Relaxed structures: P63/mmc Ti(10-10) on Im-3m Nb(110)

4 cells of Ti(10-10) on 7 of Nb(110), with [1-21-3] along [1-13]; the film is strained by +0.5% and −1.7% in the plane and +0.6% along its normal. The learned potential PET-MAD placed the film on the substrate, for up to three pairs of terminations. DFT then relaxed up to 6 Å on each side of the interface, with the rest of the substrate held and the rest of the film rigid, and the same atoms of each slab alone.

The interface (Nb35Ti40), relaxed in r2SCAN+rVV10:
75
Lattice="0.951 5.3795 0 -9.5097 2.6897 0 0 0 35.84" pbc="T T F"
Nb -6.659 2.686 6.933
Nb -3.806 2.686 6.933
Nb -0.954 2.686 6.933
Nb -7.61 5.376 6.933
Nb -4.757 5.376 6.933
Nb -1.904 5.376 6.933
Nb 0.948 5.376 6.933
Nb -1.904 1.343 9.159
Nb -8.561 4.033 9.159
Nb -5.708 4.033 9.159
Nb -2.855 4.033 9.159
Nb -0.002 4.033 9.159
Nb -6.659 6.723 9.159
Nb -3.806 6.723 9.159
Nb 0 0 11.506
Nb -6.657 2.69 11.506
Nb -3.804 2.69 11.506
Nb -0.951 2.69 11.506
Nb -7.608 5.38 11.506
Nb -4.755 5.38 11.506
Nb -1.902 5.38 11.506
Nb -4.749 1.347 13.8
Nb -1.89 1.379 13.79
Nb -8.572 4.033 13.832
Nb -5.719 4.023 13.8
Nb -2.865 4.041 13.796
Nb -0.001 4.073 13.841
Nb -6.663 6.705 13.851
Nb -0.952 2.756 16.047
Nb -6.674 2.529 16.076
Nb -7.591 5.369 16.109
Nb -1.965 5.515 16.058
Nb -3.777 2.791 16.18
Nb -4.78 5.293 16.177
Nb -0.043 0.06 16.312
Ti -4.418 1.317 18.281
Ti -6.297 3.55 18.3
Ti -1.084 4.468 18.293
Ti -8.709 5.252 18.395
Ti -1.72 1.76 18.775
Ti -6.004 6.143 18.831
Ti -3.72 3.995 18.906
Ti -8.952 2.596 19.042
Ti -5.385 2.315 20.695
Ti -0.179 3.597 20.73
Ti -7.458 4.349 20.738
Ti -2.248 5.658 20.725
Ti -4.862 4.997 21.44
Ti -0.576 0.919 21.464
Ti -2.762 2.958 21.462
Ti -7.033 7.022 21.52
Ti -4.295 1.297 23.209
Ti -6.434 3.314 23.209
Ti -1.204 4.659 23.209
Ti -8.574 5.332 23.209
Ti -1.68 1.97 24.059
Ti -9.05 2.642 24.059
Ti -3.819 3.987 24.059
Ti -5.959 6.004 24.059
Ti -5.365 2.301 25.751
Ti -0.135 3.646 25.751
Ti -7.505 4.319 25.751
Ti -2.275 5.664 25.751
Ti -0.613 0.956 26.572
Ti -2.752 2.973 26.572
Ti -4.892 4.991 26.572
Ti -7.032 7.008 26.572
Ti -4.297 1.29 28.174
Ti -6.436 3.307 28.174
Ti -1.206 4.652 28.174
Ti -8.576 5.325 28.174
Ti -1.685 1.962 28.983
Ti -9.055 2.635 28.983
Ti -3.825 3.979 28.983
Ti -5.965 5.997 28.983

The strained slab of P63/mmc Ti(10-10) alone (Ti40), relaxed in r2SCAN+rVV10:
40
Lattice="0.951 5.3795 0 -9.5097 2.6897 0 0 0 24" pbc="T T F"
Ti -4.276 1.231 6.558
Ti -6.561 3.502 6.557
Ti -1.33 4.847 6.556
Ti -8.556 5.265 6.556
Ti -1.721 2.061 7.382
Ti -9.118 2.672 7.38
Ti -3.886 4.018 7.38
Ti -6.001 6.095 7.382
Ti -7.559 4.383 9.046
Ti -2.329 5.728 9.046
Ti -5.419 2.366 9.053
Ti -0.189 3.711 9.053
Ti -0.664 1.02 9.874
Ti -2.804 3.038 9.887
Ti -4.944 5.055 9.873
Ti -7.083 7.073 9.887
Ti -4.35 1.358 11.573
Ti -6.489 3.376 11.573
Ti -1.259 4.72 11.573
Ti -8.629 5.393 11.573
Ti -1.735 2.031 12.424
Ti -9.105 2.703 12.424
Ti -3.874 4.048 12.424
Ti -6.014 6.065 12.424
Ti -5.42 2.363 14.115
Ti -0.19 3.707 14.115
Ti -7.56 4.38 14.115
Ti -2.329 5.725 14.115
Ti -0.668 1.017 14.937
Ti -2.807 3.035 14.937
Ti -4.947 5.052 14.937
Ti -7.087 7.069 14.937
Ti -4.352 1.351 16.539
Ti -6.491 3.369 16.539
Ti -1.261 4.713 16.539
Ti -8.631 5.386 16.539
Ti -1.74 2.023 17.347
Ti -9.11 2.696 17.347
Ti -3.88 4.04 17.347
Ti -6.02 6.058 17.347
